Relaxed structures: V6IrGe

One point defect at a time was put into V6IrGe: V-on-Ge antisite; Ir vacancy. The perfect cell has 32 atoms. Its lattice was held, and the atoms relaxed.

V6IrGe (Pm-3), relaxed in PBEsol:
{"group": "Pm-3", "cell": {"a": 4.719}, "sites": [["Ge", "1b", 0.5, 0.5, 0.5], ["Ir", "1a", 0, 0, 0], ["V", "6f", 0, 0.5, 0.2482]]}

V6IrGe (Pm-3), relaxed in r2SCAN+SOC:
{"group": "Pm-3", "cell": {"a": 4.747}, "sites": [["Ge", "1b", 0.5, 0.5, 0.5], ["Ir", "1a", 0, 0, 0], ["V", "6f", 0, 0.5, 0.2475]]}

A neutral V-on-Ge antisite in V6IrGe (Pm-3), 32-atom cell, relaxed in r2SCAN:
{"group": "Im-3", "cell": {"a": 9.496}, "sites": [["Ge", "6b", 0, 0, 0.5], ["Ir", "8c", 0.25, 0.25, 0.25], ["V", "2a", 0, 0, 0], ["V", "24g", 0, 0.1245, 0.2489], ["V", "24g", 0, 0.3737, 0.2494]]}

A neutral V-on-Ge antisite in V6IrGe (Pm-3), 32-atom cell, relaxed in PBEsol:
{"group": "Im-3", "cell": {"a": 9.437}, "sites": [["Ge", "6b", 0, 0, 0.5], ["Ir", "8c", 0.25, 0.25, 0.25], ["V", "2a", 0, 0, 0], ["V", "24g", 0, 0.1245, 0.2489], ["V", "24g", 0, 0.374, 0.2493]]}

A neutral V-on-Ge antisite in V6IrGe (Pm-3), 32-atom cell, relaxed in r2SCAN+SOC:
{"group": "Im-3", "cell": {"a": 9.494}, "sites": [["Ge", "6b", 0, 0, 0.5], ["Ir", "8c", 0.25, 0.25, 0.25], ["V", "2a", 0, 0, 0], ["V", "24g", 0, 0.1246, 0.249], ["V", "24g", 0, 0.3738, 0.2494]]}

A neutral Ir vacancy in V6IrGe (Pm-3), 32-atom cell, relaxed in r2SCAN:
{"group": "Im-3", "cell": {"a": 9.496}, "sites": [["Ge", "8c", 0.25, 0.25, 0.25], ["Ir", "6b", 0, 0, 0.5], ["V", "24g", 0, 0.2467, 0.1243], ["V", "24g", 0, 0.2531, 0.3758]]}

A neutral Ir vacancy in V6IrGe (Pm-3), 32-atom cell, relaxed in PBEsol:
{"group": "Im-3", "cell": {"a": 9.437}, "sites": [["Ge", "8c", 0.25, 0.25, 0.25], ["Ir", "6b", 0, 0, 0.5], ["V", "24g", 0, 0.2469, 0.1239], ["V", "24g", 0, 0.253, 0.3754]]}

A neutral Ir vacancy in V6IrGe (Pm-3), 32-atom cell, relaxed in r2SCAN+SOC:
{"group": "Im-3", "cell": {"a": 9.494}, "sites": [["Ge", "8c", 0.25, 0.25, 0.25], ["Ir", "6b", 0, 0, 0.5], ["V", "24g", 0, 0.2468, 0.1242], ["V", "24g", 0, 0.253, 0.3758]]}
